Relaxed structures from a DFT study of an O vacancy in amorphous In-Ga-Zn oxide (In:Ga:Zn = 3:1:1)

They can include metastable forms and reference structures, such as a clean host or a free molecule. Learned potentials proposed many of the starting structures, and made any amorphous part.

A periodic cell (Ga14In42O97Zn14), relaxed in HSE06:
167
Lattice="12.9138 0 0 0 12.9138 0 0 0 12.9138" pbc="T T T"
In 4.805 7.381 0.074
O 8.569 9.716 0.157
O 3.794 12.428 0.191
O 11.24 1.823 0.343
In 4.82 10.543 0.251
Ga 5.128 0.767 0.381
Ga 9.367 1.423 0.371
O 4.035 2.403 0.414
O 1.06 5.934 0.618
O 11.659 8.39 0.711
In 1.99 2.409 0.761
O 8.491 5.963 0.919
Zn 2.259 9.072 1.036
In 0.017 12.696 0.953
O 11.321 4.808 1.097
O 6.481 11.753 1.083
O 5.952 5.012 1.155
O 5.903 8.752 1.349
O 1.001 10.811 1.303
Ga 2.721 5.811 1.358
O 11.293 11.29 1.609
O 6.098 1.476 1.728
Ga 11.796 2.842 1.842
In 12.414 6.633 1.79
O 3.495 7.393 1.75
Ga 12.433 9.695 1.847
O 1.794 0.604 2.046
In 7.534 9.97 2.017
O 8.922 1.108 2.129
O 0.665 3.146 2.136
In 5.141 3.376 2.11
O 3.7 10.159 2.077
O 3.12 4.276 2.242
O 0.919 8.341 2.252
Ga 7.311 0.121 2.358
In 7.064 6.445 2.449
In 9.765 4.963 2.623
In 2.673 11.777 2.591
O 12.037 0.812 2.671
O 8.369 8.16 2.682
O 8.456 11.56 2.939
In 4.693 8.626 3.158
In 10.29 12.578 3.195
O 10.798 3.287 3.3
O 7.955 4.934 3.534
O 10.977 6.522 3.503
O 11.741 9.31 3.548
O 0.804 6.054 3.674
O 5.597 6.854 3.784
In 0.776 0.865 3.921
In 1.853 4.099 3.907
Ga 1.444 7.812 3.934
In 9.945 8.36 4.037
O 5.276 3.191 4.091
O 6.168 9.94 4.054
O 1.102 11.595 4.15
O 6.712 0.473 4.15
O 3.825 12.354 4.424
O 2.391 2.089 4.519
O 3.172 7.968 4.467
Zn 4.352 1.574 4.678
Zn 8.139 1.567 4.8
O 10.907 11.339 4.819
Zn 6.779 4.206 4.891
Ga 12.548 10.435 4.911
O 9.915 0.924 4.98
In 5.871 11.759 5.058
O 0.196 3.762 5.239
In 12.133 5.648 5.192
In 11.201 2.605 5.349
O 0.69 8.782 5.307
In 4.335 6.533 5.455
In 7.585 9.06 5.473
O 2.967 4.811 5.647
O 12.883 1.176 5.848
O 10.408 4.613 5.754
In 2.352 11.459 5.877
O 7.946 3.063 5.969
O 7.743 11.099 6.183
Zn 1.399 2.471 6.264
O 5.713 5.169 6.301
O 5.918 8.055 6.375
In 9.739 11.945 6.377
O 5.064 1.782 6.523
O 0.168 11.033 6.617
O 2.931 9.746 6.744
O 0.308 6.477 6.754
Ga 1.654 8.374 6.887
O 5.054 11.65 7.003
In 4.355 3.777 7.126
O 3.073 7.113 7.234
Zn 1.868 5.323 7.256
Ga 9.562 4.416 7.401
Zn 6.701 6.507 7.385
O 2.19 12.772 7.424
O 8.429 0.483 7.532
In 7.023 2.088 7.546
In 4.813 9.524 7.503
O 2.694 2.506 7.622
O 11.071 2.782 7.555
In 0.12 0.045 7.742
O 10.957 0.063 7.751
O 8.428 5.863 7.829
In 4.014 0.588 7.955
O 10.246 10.418 7.968
Zn 12.212 9.946 8.083
In 7.099 11.737 8.226
Ga 9.907 1.503 8.324
O 0.672 8.595 8.436
O 6.63 9.743 8.487
O 8.77 3.012 8.65
O 5.822 3.331 8.716
O 3.366 4.859 8.705
O 10.868 5.163 8.663
O 5.982 0.545 8.838
O 0.664 4.572 8.803
In 12.547 6.655 8.769
Ga 12.001 3.605 9.004
Ga 3.778 6.716 8.982
O 5.668 6.582 9.131
O 10.953 7.907 9.301
O 12.539 11.555 9.329
O 0.204 1.887 9.368
O 4.181 8.755 9.37
Zn 9.434 9.364 9.354
In 2.081 3.022 9.539
In 9.39 6.419 9.664
In 10.441 11.905 9.667
Zn 6.434 4.896 9.759
O 8.373 11.535 9.912
O 10.301 1.069 10.149
O 3.503 1.365 10.08
O 2.425 7.06 10.203
In 6.231 8.597 10.203
O 8.295 8.158 10.26
In 5.545 1.942 10.353
In 2.463 9.17 10.515
Zn 9.29 3.2 10.599
O 8.193 4.949 10.672
O 2.153 11.316 10.72
O 11.328 3.523 10.819
O 12.613 6.286 10.952
O 10.643 10.098 10.977
Ga 0.335 11.113 10.965
In 12.113 1.504 11.257
O 5.796 3.773 11.367
In 11.68 8.207 11.415
O 0.525 9.324 11.372
Zn 2.729 0.078 11.455
O 2.128 3.693 11.541
In 1.595 5.729 11.494
O 5.969 10.326 11.46
O 10.144 6.739 11.727
In 7.371 11.809 11.749
O 6.165 0.636 11.787
O 6.476 7.188 11.883
Zn 11.266 5.117 12.037
O 12.105 12.223 11.952
Zn 4.06 3.984 12.061
O 1.081 1.087 12.334
O 8.618 2.839 12.42
O 3.479 9.005 12.4
In 8.464 7.716 12.495
In 7.415 4.561 12.612
O 3.552 5.755 12.557
O 9.103 12.651 12.554
In 10.252 10.94 12.804

A periodic cell (Ga14In42O97Zn14), relaxed in r2SCAN:
167
Lattice="12.9138 0 0 0 12.9138 0 0 0 12.9138" pbc="T T T"
In 4.686 10.673 0.005
O 3.706 12.503 0.245
Ga 5.092 0.848 0.316
O 11.248 1.768 0.436
O 4.032 2.409 0.447
O 8.653 9.681 0.387
Ga 9.366 1.457 0.5
O 1.15 5.978 0.63
O 11.668 8.438 0.718
In 1.974 2.508 0.782
Zn 2.337 9.006 0.948
In 0.048 12.743 0.979
O 11.252 5.04 1.092
O 8.445 5.966 1.089
O 6.427 11.651 1.066
O 1.102 10.844 1.224
O 5.972 4.824 1.331
Ga 2.846 5.811 1.297
O 6.323 1.487 1.469
O 6.259 8.232 1.475
O 3.66 7.373 1.692
O 11.381 11.33 1.687
In 12.463 6.67 1.79
Ga 12.567 9.723 1.775
O 3.809 10.125 1.895
Ga 11.79 2.641 2.017
O 1.769 0.658 2.052
In 7.455 9.982 2.114
O 0.603 3.21 2.159
O 3.092 4.275 2.219
O 1.044 8.345 2.195
Ga 7.329 0.129 2.287
O 8.957 1.214 2.298
In 5.142 3.178 2.417
In 2.787 11.819 2.409
In 6.923 6.37 2.566
In 9.816 5.088 2.704
O 12.053 0.823 2.794
O 8.435 11.621 2.92
In 4.675 8.62 3.099
In 10.311 12.517 3.239
O 10.756 3.321 3.341
O 8.339 8.466 3.337
O 11.997 9.337 3.495
O 11.034 6.64 3.579
O 0.8 6.088 3.693
O 8.068 5.148 3.784
In 1.823 4.14 3.896
Ga 1.442 7.843 3.936
O 6.035 10.058 3.934
In 0.87 0.805 3.988
O 6.709 0.611 4.053
O 5.817 7.154 4.102
O 1.18 11.558 4.149
In 10.215 8.588 4.174
O 3.867 12.45 4.186
Zn 4.359 1.612 4.44
O 3.184 7.985 4.435
Zn 8.278 1.713 4.488
O 2.396 2.137 4.552
O 10.766 11.046 4.79
Ga 12.633 10.448 4.926
O 9.954 0.845 4.991
In 5.921 11.874 5.002
In 12.138 5.695 5.231
O 0.226 3.805 5.306
O 0.634 8.712 5.348
In 7.294 8.892 5.262
In 11.228 2.578 5.381
O 3.024 4.852 5.619
Zn 7.592 4.879 5.615
In 4.368 6.645 5.588
O 10.463 4.575 5.787
In 2.577 11.505 5.797
O 12.867 1.191 5.862
O 8.106 3.009 5.894
O 9.2 8.347 5.983
O 7.61 11.053 6.161
O 5.069 1.884 6.29
Zn 1.394 2.484 6.288
In 9.693 11.919 6.337
O 5.78 5.277 6.373
O 5.801 8.15 6.582
O 0.081 11.039 6.629
O 4.685 11.711 6.714
O 0.326 6.486 6.831
O 2.767 9.742 6.778
Ga 1.564 8.316 6.933
In 4.398 3.831 7.067
Zn 1.869 5.291 7.249
O 3.016 7.098 7.267
O 2.128 12.816 7.324
In 7.038 2.088 7.402
O 8.43 0.451 7.494
Ga 9.669 4.244 7.465
O 8.304 5.499 7.516
O 2.725 2.529 7.607
O 11.045 2.75 7.631
Zn 6.773 6.721 7.65
In 4.633 9.648 7.556
In 0.088 0.008 7.745
O 10.935 0.015 7.752
In 3.96 0.684 7.792
Zn 9.433 8.708 7.906
O 10.23 10.432 7.902
Zn 12.215 9.957 8.089
In 7.176 11.805 8.25
Ga 9.897 1.399 8.413
O 0.667 8.625 8.535
O 5.907 0.562 8.637
O 8.736 2.878 8.727
O 5.826 3.296 8.653
O 3.331 4.825 8.694
O 6.225 10.118 8.709
O 10.811 5.121 8.751
In 12.544 6.627 8.845
O 0.63 4.585 8.885
Ga 3.712 6.683 9.021
O 7.989 7.877 8.965
Ga 11.999 3.564 9.097
O 10.875 7.871 9.155
O 5.57 6.494 9.261
O 0.207 1.898 9.402
O 4.102 8.657 9.389
O 12.519 11.512 9.374
In 2.105 3.043 9.556
In 9.298 6.379 9.643
In 10.359 11.682 9.678
Zn 6.409 4.816 9.764
O 8.302 11.726 9.999
O 3.468 1.379 10.062
O 2.242 6.987 10.133
In 6.273 8.569 10.083
O 10.313 0.943 10.212
In 5.54 1.882 10.26
In 2.327 9.11 10.416
Zn 9.262 3.144 10.632
O 8.166 4.897 10.691
O 2.159 11.315 10.794
O 11.286 3.504 10.898
O 12.489 6.313 11.036
Ga 0.329 11.118 11.022
O 10.559 10.095 11.1
In 12.081 1.458 11.286
Zn 2.64 0.162 11.417
O 5.82 3.678 11.372
In 11.557 8.268 11.387
O 0.475 9.313 11.409
In 1.524 5.702 11.517
O 2.137 3.697 11.602
O 6.132 10.11 11.599
O 5.981 0.456 11.665
O 9.943 6.869 11.665
O 6.674 7.231 11.748
In 7.38 11.778 11.844
O 12.104 12.214 12.019
Zn 4.106 3.961 12.119
Zn 11.159 5.168 12.065
O 1.071 1.131 12.344
O 3.501 8.967 12.292
O 8.656 2.84 12.479
O 3.664 5.788 12.477
In 7.379 4.482 12.692
In 8.431 7.71 12.818
O 9.04 12.654 12.79
In 4.937 7.43 12.86
In 10.281 10.971 12.91

A periodic cell (Ga14In42O97Zn14), relaxed in HSE06:
167
Lattice="12.9138 0 0 0 12.9138 0 0 0 12.9138" pbc="T T T"
In 10.256 10.921 0.013
In 4.741 10.679 0.058
O 3.734 12.493 0.237
Ga 5.084 0.861 0.32
O 11.252 1.767 0.414
O 8.701 9.583 0.449
Ga 9.386 1.411 0.457
O 4.012 2.406 0.461
O 1.164 6.002 0.612
O 11.699 8.437 0.707
In 1.97 2.479 0.789
Zn 2.348 9.024 1.001
In 0.065 12.705 0.962
O 11.243 5.104 1.075
O 8.414 5.928 1.066
O 6.474 11.616 1.065
Ga 2.845 5.824 1.308
O 1.105 10.822 1.264
O 6.001 4.735 1.353
O 6.306 1.448 1.496
O 6.256 8.21 1.492
O 3.619 7.412 1.684
O 11.384 11.323 1.663
In 12.481 6.673 1.773
Ga 12.547 9.714 1.803
O 3.838 10.138 1.933
Ga 11.801 2.591 2.014
O 1.763 0.623 2.054
O 0.603 3.195 2.13
In 7.478 9.945 2.128
O 8.979 1.153 2.236
O 3.086 4.298 2.237
O 1.013 8.346 2.231
Ga 7.349 0.099 2.282
In 5.128 3.148 2.446
In 2.781 11.803 2.436
In 6.907 6.314 2.554
In 9.829 5.067 2.679
O 12.062 0.797 2.772
O 8.458 11.587 2.909
In 4.685 8.592 3.118
In 10.308 12.523 3.232
O 10.77 3.313 3.31
O 8.309 8.46 3.409
O 11.921 9.354 3.517
O 11.049 6.598 3.578
O 0.807 6.073 3.689
O 8.11 5.178 3.781
In 1.824 4.127 3.894
O 6.729 0.56 4.048
In 0.854 0.782 3.984
O 5.679 6.992 4.003
Ga 1.443 7.823 3.951
O 6.038 10.035 3.958
In 10.206 8.471 4.168
O 1.183 11.555 4.172
O 3.854 12.436 4.201
Zn 4.328 1.636 4.464
O 2.362 2.12 4.54
O 3.176 7.998 4.452
Zn 8.223 1.672 4.574
O 10.838 11.18 4.809
Ga 12.621 10.452 4.931
O 9.939 0.885 4.976
In 5.888 11.865 4.986
In 12.149 5.652 5.217
O 0.218 3.776 5.274
O 0.628 8.709 5.342
In 7.364 9.015 5.326
In 11.223 2.573 5.377
O 3.009 4.839 5.627
Zn 7.573 4.884 5.604
In 4.348 6.619 5.571
O 12.853 1.178 5.848
O 10.474 4.549 5.789
In 2.586 11.504 5.803
O 8.046 3.016 5.912
O 9.248 8.397 6.001
O 7.627 11.097 6.145
O 5.047 1.898 6.316
Zn 1.391 2.461 6.281
In 9.708 11.948 6.343
O 5.758 5.279 6.386
O 5.832 8.159 6.509
O 0.099 11 6.642
O 4.694 11.713 6.716
O 0.297 6.454 6.81
O 2.782 9.754 6.782
Ga 1.569 8.342 6.924
In 4.385 3.843 7.087
Zn 1.863 5.31 7.253
O 3.017 7.115 7.262
O 2.123 12.842 7.292
In 7.03 2.11 7.443
O 8.424 0.475 7.495
Ga 9.67 4.257 7.466
O 8.308 5.51 7.494
In 4.654 9.632 7.522
O 2.708 2.546 7.619
O 11.045 2.767 7.646
Zn 6.768 6.732 7.636
O 10.939 0.039 7.737
In 0.078 12.872 7.696
In 3.948 0.7 7.791
Zn 9.444 8.726 7.939
O 10.22 10.463 7.915
Zn 12.204 9.939 8.103
In 7.166 11.832 8.238
Ga 9.904 1.413 8.418
O 0.638 8.579 8.502
O 5.891 0.573 8.643
O 6.283 10.093 8.623
O 8.738 2.888 8.731
O 5.813 3.307 8.672
O 3.319 4.849 8.691
O 10.788 5.133 8.763
In 12.51 6.628 8.812
O 0.615 4.611 8.894
Ga 3.72 6.705 9.014
O 7.991 7.876 8.976
Ga 11.998 3.574 9.113
O 5.57 6.515 9.245
O 10.866 7.873 9.162
O 0.207 1.944 9.442
O 4.124 8.704 9.373
O 12.506 11.52 9.355
In 2.09 3.062 9.559
In 9.285 6.385 9.651
In 10.355 11.693 9.688
Zn 6.385 4.839 9.792
O 8.297 11.745 9.97
O 3.458 1.387 10.052
In 6.278 8.618 10.07
O 10.337 0.932 10.201
O 2.332 7.032 10.203
In 5.507 1.898 10.257
In 2.388 9.142 10.468
Zn 9.261 3.176 10.627
O 8.148 4.918 10.722
O 2.152 11.319 10.767
O 11.271 3.514 10.902
O 12.508 6.335 11.014
Ga 0.324 11.116 10.99
O 10.578 10.109 11.106
In 12.091 1.459 11.285
Zn 2.648 0.151 11.415
O 5.805 3.676 11.379
In 11.572 8.276 11.38
O 0.486 9.318 11.36
In 1.534 5.725 11.507
O 2.148 3.732 11.585
O 9.951 6.885 11.648
O 6.122 10.189 11.554
O 5.992 0.512 11.672
O 6.64 7.319 11.738
In 7.365 11.837 11.797
Zn 11.176 5.192 12.047
O 12.136 12.219 12.006
Zn 4.099 3.97 12.149
O 1.083 1.131 12.349
O 3.531 9.014 12.327
O 8.642 2.789 12.453
O 3.698 5.797 12.518
In 7.372 4.403 12.711
O 9.056 12.613 12.733
In 8.417 7.658 12.797
In 4.924 7.456 12.871
